Relaxed structures from a DFT study of an adlayer of CO on Al-terminated γ-TiAl(110)

They can include metastable forms and reference structures, such as a clean host or a free molecule. Learned potentials proposed many of the starting structures, and made any amorphous part.

A slab (Al48C12O12Ti36), relaxed in rev-vdW-DF2 with the first 48 atoms held:
108
Lattice="12.1905 0 0 -4.0635 11.2331 0 0 0 25" pbc="T T F"
Al 0 1.404 6
Al 4.064 1.404 6
Al 8.127 1.404 6
Al 0 4.212 6
Al 4.064 4.212 6
Al 8.127 4.212 6
Al 0 7.021 6
Al 4.064 7.021 6
Al 8.127 7.021 6
Al 0 9.829 6
Al 4.064 9.829 6
Al 8.127 9.829 6
Ti 2.032 0 7.404
Ti 6.095 0 7.404
Ti 10.159 0 7.404
Ti 2.032 2.808 7.404
Ti 6.095 2.808 7.404
Ti 10.159 2.808 7.404
Ti -2.032 5.617 7.404
Ti 2.032 5.617 7.404
Ti 6.095 5.617 7.404
Ti -2.032 8.425 7.404
Ti 2.032 8.425 7.404
Ti 6.095 8.425 7.404
Al 0 1.404 8.808
Al 4.064 1.404 8.808
Al 8.127 1.404 8.808
Al 0 4.212 8.808
Al 4.064 4.212 8.808
Al 8.127 4.212 8.808
Al 0 7.021 8.808
Al 4.064 7.021 8.808
Al 8.127 7.021 8.808
Al 0 9.829 8.808
Al 4.064 9.829 8.808
Al 8.127 9.829 8.808
Ti 2.032 0 10.212
Ti 6.095 0 10.212
Ti 10.159 0 10.212
Ti 2.032 2.808 10.212
Ti 6.095 2.808 10.212
Ti 10.159 2.808 10.212
Ti -2.032 5.617 10.212
Ti 2.032 5.617 10.212
Ti 6.095 5.617 10.212
Ti -2.032 8.425 10.212
Ti 2.032 8.425 10.212
Ti 6.095 8.425 10.212
Al -0.004 1.401 11.572
Al 4.076 1.393 11.59
Al 8.123 1.42 11.598
Al -0.016 4.217 11.618
Al 4.092 4.205 11.616
Al 8.127 4.21 11.588
Al -0.004 7.036 11.598
Al 4.058 7.018 11.572
Al 8.14 7.009 11.59
Al 0.001 9.827 11.589
Al 4.047 9.835 11.618
Al 8.156 9.822 11.617
Ti 2.006 5.602 12.978
Ti 6.07 11.218 12.978
Ti 2.02 2.861 13.065
Ti 6.084 8.477 13.063
Ti 1.988 0.027 13.22
Ti 10.21 2.779 13.224
Ti -1.998 5.588 13.218
Ti 6.05 5.65 13.217
Ti 2.081 8.4 13.226
Ti 2.064 11.211 13.219
Ti 6.081 2.806 13.259
Ti -2.043 8.417 13.257
Al 0.012 1.415 14.215
Al 4.043 1.411 14.213
Al 8.151 1.386 14.242
Al 8.121 4.203 14.203
Al 0.027 6.998 14.241
Al 4.071 7.032 14.216
Al 8.114 7.024 14.212
Al -0.002 9.821 14.204
Al 4.192 4.197 14.431
Al 8.259 9.808 14.431
Al 0.01 4.234 14.489
Al 4.074 9.851 14.487
C 2.136 4.004 14.666
C 6.2 9.622 14.662
C 2.121 0.44 15.216
C 10.112 2.237 15.182
C 9.856 5.423 15.213
C 6.186 6.111 15.201
C 1.97 7.893 15.193
C 1.729 11.089 15.219
C 6.267 2.887 15.304
C -1.837 8.449 15.301
O 2.854 4.535 15.669
O 6.92 10.15 15.666
O 2.179 0.601 16.399
O 10.066 2.054 16.369
O 9.732 5.352 16.401
O 6.249 6.292 16.382
O 1.92 7.724 16.38
O 1.606 11.034 16.407
O 6.354 2.908 16.486
O -1.742 8.453 16.482
C 0.089 4.144 16.58
C 4.156 9.774 16.577
O 0.36 4.094 17.679
O 4.424 9.733 17.677

A slab (Al48C12O12Ti36), relaxed in rev-vdW-DF2 with the first 48 atoms held:
108
Lattice="12.1905 0 0 -4.0635 11.2331 0 0 0 25" pbc="T T F"
Al 0 1.404 6
Al 4.064 1.404 6
Al 8.127 1.404 6
Al 0 4.212 6
Al 4.064 4.212 6
Al 8.127 4.212 6
Al 0 7.021 6
Al 4.064 7.021 6
Al 8.127 7.021 6
Al 0 9.829 6
Al 4.064 9.829 6
Al 8.127 9.829 6
Ti 2.032 0 7.404
Ti 6.095 0 7.404
Ti 10.159 0 7.404
Ti 2.032 2.808 7.404
Ti 6.095 2.808 7.404
Ti 10.159 2.808 7.404
Ti -2.032 5.617 7.404
Ti 2.032 5.617 7.404
Ti 6.095 5.617 7.404
Ti -2.032 8.425 7.404
Ti 2.032 8.425 7.404
Ti 6.095 8.425 7.404
Al 0 1.404 8.808
Al 4.064 1.404 8.808
Al 8.127 1.404 8.808
Al 0 4.212 8.808
Al 4.064 4.212 8.808
Al 8.127 4.212 8.808
Al 0 7.021 8.808
Al 4.064 7.021 8.808
Al 8.127 7.021 8.808
Al 0 9.829 8.808
Al 4.064 9.829 8.808
Al 8.127 9.829 8.808
Ti 2.032 0 10.212
Ti 6.095 0 10.212
Ti 10.159 0 10.212
Ti 2.032 2.808 10.212
Ti 6.095 2.808 10.212
Ti 10.159 2.808 10.212
Ti -2.032 5.617 10.212
Ti 2.032 5.617 10.212
Ti 6.095 5.617 10.212
Ti -2.032 8.425 10.212
Ti 2.032 8.425 10.212
Ti 6.095 8.425 10.212
Al -0.03 1.405 11.618
Al 4.088 1.401 11.618
Al 8.122 1.395 11.599
Al -0.011 4.213 11.584
Al 4.09 4.226 11.579
Al 8.118 4.206 11.591
Al 0.011 7.007 11.582
Al 4.068 7.029 11.592
Al 8.107 7.013 11.58
Al 0.031 9.827 11.61
Al 4.061 9.835 11.607
Al 8.109 9.829 11.621
Ti 2.049 2.767 13.029
Ti -2.013 8.458 13.003
Ti -2.021 11.231 13.001
Ti 6.069 2.769 13.207
Ti 10.171 2.855 13.246
Ti 2.042 5.548 13.175
Ti 6.099 5.618 13.201
Ti -2.049 5.668 13.175
Ti 1.998 8.365 13.246
Ti 6.116 8.453 13.231
Ti 10.225 0.023 13.269
Ti 1.935 11.197 13.257
Al 8.125 1.361 14.21
Al -0.001 4.226 14.223
Al 4.082 4.206 14.225
Al 8.095 4.228 14.218
Al -0.009 6.984 14.227
Al 4.08 7.002 14.217
Al 8.127 7.047 14.224
Al 4.048 9.858 14.218
Al 8.16 9.806 14.332
Al -0.108 1.452 14.445
Al 0.06 9.762 14.444
Al 4.061 1.451 14.486
C 1.942 1.664 14.661
C -2.018 9.608 14.676
C 2.064 4.828 15.081
C -2.071 6.335 15.102
C 6.441 2.658 15.202
C 9.939 3.215 15.248
C 2.2 7.946 15.239
C 10.122 0.216 15.307
C 6.105 5.558 15.257
C 5.844 8.488 15.266
C 2.076 10.935 15.269
O 1.215 1.311 15.724
O -1.251 9.932 15.73
O 2.114 4.56 16.258
O -2.113 6.58 16.281
O 6.597 2.608 16.386
O 9.82 3.352 16.422
O 6.104 5.535 16.439
O 2.309 7.79 16.414
O 5.711 8.499 16.443
O 10.078 0.278 16.489
O 2.124 10.866 16.458
C 3.946 1.48 16.588
O 3.668 1.518 17.683

A slab (Al48C12O12Ti36), relaxed in rev-vdW-DF2 with the first 48 atoms held:
108
Lattice="12.1905 0 0 -4.0635 11.2331 0 0 0 25" pbc="T T F"
Al 0 1.404 6
Al 4.064 1.404 6
Al 8.127 1.404 6
Al 0 4.212 6
Al 4.064 4.212 6
Al 8.127 4.212 6
Al 0 7.021 6
Al 4.064 7.021 6
Al 8.127 7.021 6
Al 0 9.829 6
Al 4.064 9.829 6
Al 8.127 9.829 6
Ti 2.032 0 7.404
Ti 6.095 0 7.404
Ti 10.159 0 7.404
Ti 2.032 2.808 7.404
Ti 6.095 2.808 7.404
Ti 10.159 2.808 7.404
Ti -2.032 5.617 7.404
Ti 2.032 5.617 7.404
Ti 6.095 5.617 7.404
Ti -2.032 8.425 7.404
Ti 2.032 8.425 7.404
Ti 6.095 8.425 7.404
Al 0 1.404 8.808
Al 4.064 1.404 8.808
Al 8.127 1.404 8.808
Al 0 4.212 8.808
Al 4.064 4.212 8.808
Al 8.127 4.212 8.808
Al 0 7.021 8.808
Al 4.064 7.021 8.808
Al 8.127 7.021 8.808
Al 0 9.829 8.808
Al 4.064 9.829 8.808
Al 8.127 9.829 8.808
Ti 2.032 0 10.212
Ti 6.095 0 10.212
Ti 10.159 0 10.212
Ti 2.032 2.808 10.212
Ti 6.095 2.808 10.212
Ti 10.159 2.808 10.212
Ti -2.032 5.617 10.212
Ti 2.032 5.617 10.212
Ti 6.095 5.617 10.212
Ti -2.032 8.425 10.212
Ti 2.032 8.425 10.212
Ti 6.095 8.425 10.212
Al -0.033 1.407 11.618
Al 4.084 1.391 11.616
Al 8.121 1.41 11.594
Al -0.015 4.219 11.614
Al 4.097 4.202 11.611
Al 8.125 4.204 11.6
Al -0.01 7.029 11.583
Al 4.083 7.026 11.585
Al 8.12 7.01 11.591
Al 0.013 9.809 11.578
Al 4.068 9.834 11.591
Al 8.108 9.827 11.584
Ti 2.047 0.035 13.029
Ti 2.04 2.804 12.995
Ti 2.053 5.575 13.015
Ti 10.165 0.014 13.243
Ti 6.005 2.764 13.247
Ti 6.066 5.584 13.242
Ti -2.005 5.653 13.232
Ti 2.038 8.359 13.18
Ti 6.098 8.419 13.199
Ti -2.044 8.477 13.178
Ti 1.989 11.183 13.223
Ti 10.227 2.837 13.26
Al 8.102 1.423 14.201
Al 8.137 4.177 14.211
Al 0.005 7.023 14.228
Al 4.075 7.019 14.231
Al 8.117 7.028 14.218
Al -0.007 9.795 14.226
Al 4.07 9.804 14.218
Al 8.119 9.84 14.218
Al 0.038 4.243 14.319
Al -0.125 1.365 14.449
Al 4.049 1.352 14.482
Al 4.141 4.246 14.458
C 1.927 1.136 14.659
C 2.059 4.423 14.679
C 2.064 7.66 15.097
C -2.075 9.177 15.094
C 6.256 2.551 15.248
C -2.171 6.039 15.239
C 2.19 10.756 15.206
C 9.843 0.062 15.266
C 10.135 2.995 15.305
C 6.379 5.474 15.263
C 6.152 8.394 15.252
O 1.207 1.505 15.72
O 2.81 4.083 15.734
O 2.092 7.407 16.275
O -2.1 9.441 16.272
O 9.694 0.072 16.443
O 6.363 2.468 16.433
O 6.524 5.437 16.441
O 9.928 6.175 16.416
O 6.177 8.389 16.434
O 2.29 10.615 16.388
O 10.088 3.045 16.485
C 3.922 1.218 16.583
O 3.633 1.09 17.669

A slab (Al48C14O14Ti36), relaxed in rev-vdW-DF2 with the first 48 atoms held:
112
Lattice="12.1905 0 0 -4.0635 11.2331 0 0 0 25" pbc="T T F"
Al 0 1.404 6
Al 4.064 1.404 6
Al 8.127 1.404 6
Al 0 4.212 6
Al 4.064 4.212 6
Al 8.127 4.212 6
Al 0 7.021 6
Al 4.064 7.021 6
Al 8.127 7.021 6
Al 0 9.829 6
Al 4.064 9.829 6
Al 8.127 9.829 6
Ti 2.032 0 7.404
Ti 6.095 0 7.404
Ti 10.159 0 7.404
Ti 2.032 2.808 7.404
Ti 6.095 2.808 7.404
Ti 10.159 2.808 7.404
Ti -2.032 5.617 7.404
Ti 2.032 5.617 7.404
Ti 6.095 5.617 7.404
Ti -2.032 8.425 7.404
Ti 2.032 8.425 7.404
Ti 6.095 8.425 7.404
Al 0 1.404 8.808
Al 4.064 1.404 8.808
Al 8.127 1.404 8.808
Al 0 4.212 8.808
Al 4.064 4.212 8.808
Al 8.127 4.212 8.808
Al 0 7.021 8.808
Al 4.064 7.021 8.808
Al 8.127 7.021 8.808
Al 0 9.829 8.808
Al 4.064 9.829 8.808
Al 8.127 9.829 8.808
Ti 2.032 0 10.212
Ti 6.095 0 10.212
Ti 10.159 0 10.212
Ti 2.032 2.808 10.212
Ti 6.095 2.808 10.212
Ti 10.159 2.808 10.212
Ti -2.032 5.617 10.212
Ti 2.032 5.617 10.212
Ti 6.095 5.617 10.212
Ti -2.032 8.425 10.212
Ti 2.032 8.425 10.212
Ti 6.095 8.425 10.212
Al -0.002 1.409 11.589
Al 8.129 1.403 11.589
Al 0 4.214 11.591
Al 4.066 4.199 11.602
Al 8.125 4.229 11.601
Al 0.002 7.019 11.589
Al 4.062 7.025 11.589
Al -0.002 9.846 11.601
Al 4.064 9.831 11.591
Al 8.129 9.815 11.602
Al 4.063 1.406 11.661
Al 8.127 7.023 11.661
Ti 1.989 0.012 13.201
Ti 6.116 0.018 13.209
Ti 2.011 2.799 13.209
Ti 6.138 2.805 13.201
Ti 10.138 2.829 13.177
Ti -2.011 5.635 13.209
Ti 2.053 5.603 13.178
Ti 6.053 5.628 13.201
Ti -1.989 8.421 13.201
Ti 2.011 8.446 13.177
Ti 6.074 8.415 13.209
Ti 6.116 11.22 13.177
Al -0.048 1.435 14.219
Al 8.176 1.382 14.219
Al 4.063 4.147 14.237
Al 0 4.217 14.215
Al 8.128 4.287 14.236
Al 0.049 6.998 14.22
Al 4.015 7.051 14.219
Al 4.063 9.834 14.215
Al 8.126 9.764 14.237
Al 0.001 9.903 14.236
Al 4.064 1.409 14.428
Al 8.127 7.026 14.428
C 1.704 2.839 15.223
C 9.918 2.82 15.213
C 6.495 2.86 15.204
C -1.708 5.593 15.224
C 2.275 5.611 15.213
C 5.701 5.572 15.204
C 1.791 8.437 15.213
C -1.631 8.477 15.203
C 5.766 8.456 15.223
C -2.427 11.188 15.204
C 2.357 11.209 15.223
C 6.338 11.227 15.213
O 9.813 2.822 16.396
O 1.545 2.858 16.405
O 6.658 2.889 16.387
O 5.54 5.543 16.388
O -1.551 5.575 16.406
O 2.381 5.609 16.396
O 1.687 8.439 16.396
O -1.467 8.507 16.386
O 5.606 8.476 16.404
O -2.589 11.159 16.387
O 2.515 11.191 16.405
O 6.443 11.225 16.396
C 4.064 1.414 16.5
C 8.128 7.035 16.5
O 4.064 1.42 17.632
O 8.128 7.046 17.632

A slab (Al48C14O14Ti36), relaxed in rev-vdW-DF2 with the first 48 atoms held:
112
Lattice="12.1905 0 0 -4.0635 11.2331 0 0 0 25" pbc="T T F"
Al 0 1.404 6
Al 4.064 1.404 6
Al 8.127 1.404 6
Al 0 4.212 6
Al 4.064 4.212 6
Al 8.127 4.212 6
Al 0 7.021 6
Al 4.064 7.021 6
Al 8.127 7.021 6
Al 0 9.829 6
Al 4.064 9.829 6
Al 8.127 9.829 6
Ti 2.032 0 7.404
Ti 6.095 0 7.404
Ti 10.159 0 7.404
Ti 2.032 2.808 7.404
Ti 6.095 2.808 7.404
Ti 10.159 2.808 7.404
Ti -2.032 5.617 7.404
Ti 2.032 5.617 7.404
Ti 6.095 5.617 7.404
Ti -2.032 8.425 7.404
Ti 2.032 8.425 7.404
Ti 6.095 8.425 7.404
Al 0 1.404 8.808
Al 4.064 1.404 8.808
Al 8.127 1.404 8.808
Al 0 4.212 8.808
Al 4.064 4.212 8.808
Al 8.127 4.212 8.808
Al 0 7.021 8.808
Al 4.064 7.021 8.808
Al 8.127 7.021 8.808
Al 0 9.829 8.808
Al 4.064 9.829 8.808
Al 8.127 9.829 8.808
Ti 2.032 0 10.212
Ti 6.095 0 10.212
Ti 10.159 0 10.212
Ti 2.032 2.808 10.212
Ti 6.095 2.808 10.212
Ti 10.159 2.808 10.212
Ti -2.032 5.617 10.212
Ti 2.032 5.617 10.212
Ti 6.095 5.617 10.212
Ti -2.032 8.425 10.212
Ti 2.032 8.425 10.212
Ti 6.095 8.425 10.212
Al -0.01 1.389 11.567
Al 4.086 1.402 11.615
Al 8.118 1.395 11.585
Al 0.002 4.223 11.571
Al 4.102 4.22 11.622
Al 8.089 4.188 11.627
Al 0.005 7.04 11.581
Al 4.079 7.025 11.587
Al 8.102 7.018 11.624
Al 0.017 9.824 11.609
Al 4.067 9.826 11.604
Al 8.101 9.827 11.609
Ti 2.022 0.052 12.992
Ti 2.016 2.832 12.97
Ti 10.26 2.846 13.08
Ti -2.016 5.639 13.053
Ti 1.957 5.577 13.064
Ti -2.048 8.474 13.053
Ti 10.234 0.033 13.239
Ti 1.973 8.378 13.239
Ti 6.057 2.754 13.272
Ti 6.112 5.64 13.264
Ti 6.17 8.443 13.258
Ti 1.972 11.182 13.26
Al 8.158 1.398 14.177
Al 4.057 7.03 14.185
Al 4.074 9.816 14.212
Al -0.045 9.817 14.325
Al -0.07 1.402 14.38
Al 4.034 1.371 14.356
Al -0.019 4.218 14.416
Al 4.188 4.186 14.403
Al 7.987 4.217 14.41
Al 0.095 7.018 14.415
Al 8.065 9.83 14.449
Al 8.158 6.989 14.461
C 1.986 1.216 14.63
C 2.185 4.552 14.699
C -1.892 6.661 14.708
C -2.106 9.529 14.735
C 9.92 3.692 14.776
C 10.044 0.519 15.212
C 2.165 7.819 15.192
C 6.246 2.704 15.313
C 5.865 5.721 15.284
C 5.955 8.708 15.265
C 2.2 10.902 15.279
O 1.238 1.579 15.678
O 2.873 4.139 15.744
O 9.258 4.042 15.839
O -1.173 6.94 15.795
O -2.824 9.82 15.806
O 9.943 0.721 16.388
O 2.264 7.593 16.368
O 6.319 2.697 16.496
C -0.006 4.31 16.499
O 5.78 5.756 16.473
O 5.868 8.781 16.452
O 2.328 10.81 16.454
C 8.276 7.063 16.557
O 3.869 1.2 16.98
O 0.096 4.327 17.627
O 8.536 7.095 17.657
C 3.172 1.459 17.844

A slab (Al48C14O14Ti36), relaxed in rev-vdW-DF2 with the first 48 atoms held:
112
Lattice="12.1905 0 0 -4.0635 11.2331 0 0 0 25" pbc="T T F"
Al 0 1.404 6
Al 4.064 1.404 6
Al 8.127 1.404 6
Al 0 4.212 6
Al 4.064 4.212 6
Al 8.127 4.212 6
Al 0 7.021 6
Al 4.064 7.021 6
Al 8.127 7.021 6
Al 0 9.829 6
Al 4.064 9.829 6
Al 8.127 9.829 6
Ti 2.032 0 7.404
Ti 6.095 0 7.404
Ti 10.159 0 7.404
Ti 2.032 2.808 7.404
Ti 6.095 2.808 7.404
Ti 10.159 2.808 7.404
Ti -2.032 5.617 7.404
Ti 2.032 5.617 7.404
Ti 6.095 5.617 7.404
Ti -2.032 8.425 7.404
Ti 2.032 8.425 7.404
Ti 6.095 8.425 7.404
Al 0 1.404 8.808
Al 4.064 1.404 8.808
Al 8.127 1.404 8.808
Al 0 4.212 8.808
Al 4.064 4.212 8.808
Al 8.127 4.212 8.808
Al 0 7.021 8.808
Al 4.064 7.021 8.808
Al 8.127 7.021 8.808
Al 0 9.829 8.808
Al 4.064 9.829 8.808
Al 8.127 9.829 8.808
Ti 2.032 0 10.212
Ti 6.095 0 10.212
Ti 10.159 0 10.212
Ti 2.032 2.808 10.212
Ti 6.095 2.808 10.212
Ti 10.159 2.808 10.212
Ti -2.032 5.617 10.212
Ti 2.032 5.617 10.212
Ti 6.095 5.617 10.212
Ti -2.032 8.425 10.212
Ti 2.032 8.425 10.212
Ti 6.095 8.425 10.212
Al 4.062 1.404 11.586
Al 8.13 1.397 11.593
Al -0.004 4.199 11.6
Al 4.064 4.212 11.582
Al 8.131 4.225 11.6
Al -0.003 7.026 11.592
Al 4.065 7.019 11.587
Al -0.005 9.823 11.594
Al 4.068 9.834 11.595
Al 8.127 9.828 11.618
Al 0 1.405 11.658
Al 8.127 7.019 11.659
Ti 2.047 0.003 13.21
Ti 10.171 0.003 13.206
Ti 2.049 2.799 13.198
Ti 6.12 2.812 13.176
Ti 10.117 2.797 13.197
Ti -1.992 5.621 13.197
Ti 2.007 5.606 13.176
Ti 6.081 5.621 13.199
Ti -2.04 8.415 13.206
Ti 2.053 8.429 13.188
Ti 6.077 8.416 13.21
Ti 2.009 11.224 13.189
Al 4.096 1.43 14.212
Al 8.1 1.362 14.225
Al 0.003 4.14 14.235
Al 4.064 4.211 14.199
Al 8.124 4.279 14.236
Al 4.029 6.988 14.213
Al 0.027 7.054 14.224
Al 0 9.79 14.222
Al 4.062 9.865 14.224
Al 8.128 9.825 14.267
Al 0.005 1.405 14.431
Al 8.124 7.019 14.432
C 2.334 0.017 15.225
C 6.339 2.776 15.21
C 9.73 2.849 15.192
C 2.404 2.884 15.202
C -1.613 5.548 15.194
C 5.733 5.527 15.204
C 1.784 5.635 15.21
C -1.882 8.428 15.235
C 2.321 8.438 15.22
C 5.769 8.391 15.222
C 1.727 11.212 15.219
C 5.978 11.203 15.237
O 2.465 0.028 16.409
O 6.439 2.769 16.392
O 2.602 2.923 16.38
O 9.547 2.882 16.375
O -1.435 5.507 16.377
O 5.537 5.485 16.382
O 1.682 5.638 16.392
O -1.8 8.428 16.423
O 2.444 8.443 16.401
O 5.627 8.376 16.405
O 1.595 11.207 16.399
O 5.908 11.197 16.425
C 0.019 1.592 16.509
C 8.108 6.842 16.509
O 0.044 1.823 17.616
O 8.078 6.626 17.62

A slab (Al48C14O14Ti36), relaxed in rev-vdW-DF2 with the first 48 atoms held:
112
Lattice="12.1905 0 0 -4.0635 11.2331 0 0 0 25" pbc="T T F"
Al 0 1.404 6
Al 4.064 1.404 6
Al 8.127 1.404 6
Al 0 4.212 6
Al 4.064 4.212 6
Al 8.127 4.212 6
Al 0 7.021 6
Al 4.064 7.021 6
Al 8.127 7.021 6
Al 0 9.829 6
Al 4.064 9.829 6
Al 8.127 9.829 6
Ti 2.032 0 7.404
Ti 6.095 0 7.404
Ti 10.159 0 7.404
Ti 2.032 2.808 7.404
Ti 6.095 2.808 7.404
Ti 10.159 2.808 7.404
Ti -2.032 5.617 7.404
Ti 2.032 5.617 7.404
Ti 6.095 5.617 7.404
Ti -2.032 8.425 7.404
Ti 2.032 8.425 7.404
Ti 6.095 8.425 7.404
Al 0 1.404 8.808
Al 4.064 1.404 8.808
Al 8.127 1.404 8.808
Al 0 4.212 8.808
Al 4.064 4.212 8.808
Al 8.127 4.212 8.808
Al 0 7.021 8.808
Al 4.064 7.021 8.808
Al 8.127 7.021 8.808
Al 0 9.829 8.808
Al 4.064 9.829 8.808
Al 8.127 9.829 8.808
Ti 2.032 0 10.212
Ti 6.095 0 10.212
Ti 10.159 0 10.212
Ti 2.032 2.808 10.212
Ti 6.095 2.808 10.212
Ti 10.159 2.808 10.212
Ti -2.032 5.617 10.212
Ti 2.032 5.617 10.212
Ti 6.095 5.617 10.212
Ti -2.032 8.425 10.212
Ti 2.032 8.425 10.212
Ti 6.095 8.425 10.212
Al -0.027 1.411 11.611
Al 4.084 1.401 11.617
Al 8.124 1.405 11.6
Al -0.017 4.211 11.61
Al 4.106 4.224 11.601
Al 8.116 4.212 11.595
Al -0.001 7.033 11.554
Al 4.077 7.035 11.57
Al 8.105 7.003 11.629
Al 0.022 9.831 11.607
Al 4.069 9.842 11.598
Al 8.107 9.829 11.612
Ti 2.038 -0.001 12.995
Ti 2.053 2.787 13.039
Ti 2.023 5.575 13.026
Ti -2.046 8.447 13.019
Ti 10.222 0.054 13.242
Ti 6.041 2.784 13.216
Ti 10.203 2.878 13.225
Ti 6.065 5.646 13.232
Ti -1.986 5.664 13.193
Ti 2.007 8.4 13.22
Ti 6.129 8.46 13.204
Ti 1.951 11.205 13.254
Al 8.126 1.407 14.208
Al 8.088 4.243 14.211
Al 0.058 7.034 14.181
Al 4.058 7.038 14.174
Al 4.063 9.879 14.205
Al 8.149 9.825 14.313
Al -0.093 1.443 14.431
Al 0.032 4.24 14.441
Al 4.189 4.203 14.418
Al 8.141 7.013 14.417
Al 0.047 9.787 14.431
Al 4.058 1.411 14.465
C 1.967 1.622 14.639
C 2.205 4.626 14.719
C -2.02 9.57 14.689
C -1.797 6.332 15.062
C 6.381 2.704 15.216
C 9.897 3.291 15.173
C 2.178 7.842 15.179
C 5.754 8.604 15.201
C 10.096 0.316 15.269
C 5.942 5.651 15.269
C 2.109 10.905 15.26
O 1.223 1.321 15.718
O -1.259 9.881 15.746
O 2.912 4.313 15.791
O -1.631 6.581 16.247
O 2.273 7.612 16.349
O 6.519 2.669 16.404
O 9.756 3.467 16.356
O 5.54 8.659 16.376
O 2.161 10.818 16.449
O 10.052 0.402 16.453
C 0.138 4.259 16.545
O 5.904 5.652 16.458
C 8.18 7.382 16.498
C 3.946 1.415 16.579
O 0.432 4.249 17.639
O 8.103 7.745 17.569
O 3.668 1.419 17.675

A slab (Al48C18O18Ti36), relaxed in rev-vdW-DF2 with the first 48 atoms held:
120
Lattice="12.1905 0 0 -4.0635 11.2331 0 0 0 25" pbc="T T F"
Al 0 1.404 6
Al 4.064 1.404 6
Al 8.127 1.404 6
Al 0 4.212 6
Al 4.064 4.212 6
Al 8.127 4.212 6
Al 0 7.021 6
Al 4.064 7.021 6
Al 8.127 7.021 6
Al 0 9.829 6
Al 4.064 9.829 6
Al 8.127 9.829 6
Ti 2.032 0 7.404
Ti 6.095 0 7.404
Ti 10.159 0 7.404
Ti 2.032 2.808 7.404
Ti 6.095 2.808 7.404
Ti 10.159 2.808 7.404
Ti -2.032 5.617 7.404
Ti 2.032 5.617 7.404
Ti 6.095 5.617 7.404
Ti -2.032 8.425 7.404
Ti 2.032 8.425 7.404
Ti 6.095 8.425 7.404
Al 0 1.404 8.808
Al 4.064 1.404 8.808
Al 8.127 1.404 8.808
Al 0 4.212 8.808
Al 4.064 4.212 8.808
Al 8.127 4.212 8.808
Al 0 7.021 8.808
Al 4.064 7.021 8.808
Al 8.127 7.021 8.808
Al 0 9.829 8.808
Al 4.064 9.829 8.808
Al 8.127 9.829 8.808
Ti 2.032 0 10.212
Ti 6.095 0 10.212
Ti 10.159 0 10.212
Ti 2.032 2.808 10.212
Ti 6.095 2.808 10.212
Ti 10.159 2.808 10.212
Ti -2.032 5.617 10.212
Ti 2.032 5.617 10.212
Ti 6.095 5.617 10.212
Ti -2.032 8.425 10.212
Ti 2.032 8.425 10.212
Ti 6.095 8.425 10.212
Al 0.006 1.4 11.586
Al 4.064 1.404 11.644
Al 8.121 1.409 11.586
Al 0 4.213 11.578
Al 4.057 4.221 11.646
Al 8.134 4.204 11.646
Al -0.006 7.025 11.586
Al 4.069 7.016 11.586
Al 8.127 7.021 11.644
Al 0.007 9.82 11.646
Al 4.064 9.829 11.578
Al 8.12 9.838 11.646
Ti 10.136 0.011 13.178
Ti 2.045 2.81 13.176
Ti 6.056 2.823 13.168
Ti 10.182 2.798 13.178
Ti 2.009 5.628 13.178
Ti 6.134 5.603 13.168
Ti 10.145 5.615 13.176
Ti -2.071 8.439 13.168
Ti 2.055 8.414 13.178
Ti 6.109 8.427 13.176
Ti -1.993 11.219 13.168
Ti 2.018 11.232 13.176
Al 0.033 1.339 14.198
Al 8.093 1.469 14.198
Al 0 4.213 14.185
Al 4.097 6.956 14.198
Al -0.034 7.086 14.198
Al 4.064 9.829 14.185
Al 4.031 4.228 14.418
Al 8.16 4.197 14.418
Al 0.033 9.813 14.418
Al 8.094 9.845 14.418
Al 4.064 1.404 14.454
Al 8.127 7.021 14.454
C 1.999 0.029 15.148
C 6.128 2.782 15.148
C 6.062 5.645 15.148
C -2 8.398 15.148
C 9.713 0.104 15.164
C 10.604 2.705 15.164
C 1.699 2.839 15.169
C -1.699 5.587 15.169
C 1.586 5.721 15.164
C 2.478 8.322 15.164
C 5.763 8.456 15.169
C 2.365 11.203 15.169
O 9.498 0.167 16.339
O 10.819 2.643 16.339
O 1.372 5.783 16.339
O 2.692 8.259 16.339
O 1.957 0.03 16.355
O 1.53 2.833 16.355
O 6.17 2.78 16.355
O -1.531 5.594 16.355
O 6.019 5.647 16.355
O -1.958 8.397 16.355
O 5.595 8.45 16.355
O 2.532 11.21 16.355
C 8.299 4.041 16.515
C 3.892 4.384 16.515
C 0.171 9.657 16.515
C 7.956 10.001 16.515
C 4.064 1.404 16.606
C 8.127 7.021 16.606
O 8.563 3.917 17.61
O 3.628 4.509 17.61
O 0.435 9.531 17.61
O 7.692 10.127 17.61
O 4.064 1.405 17.74
O 8.127 7.021 17.74
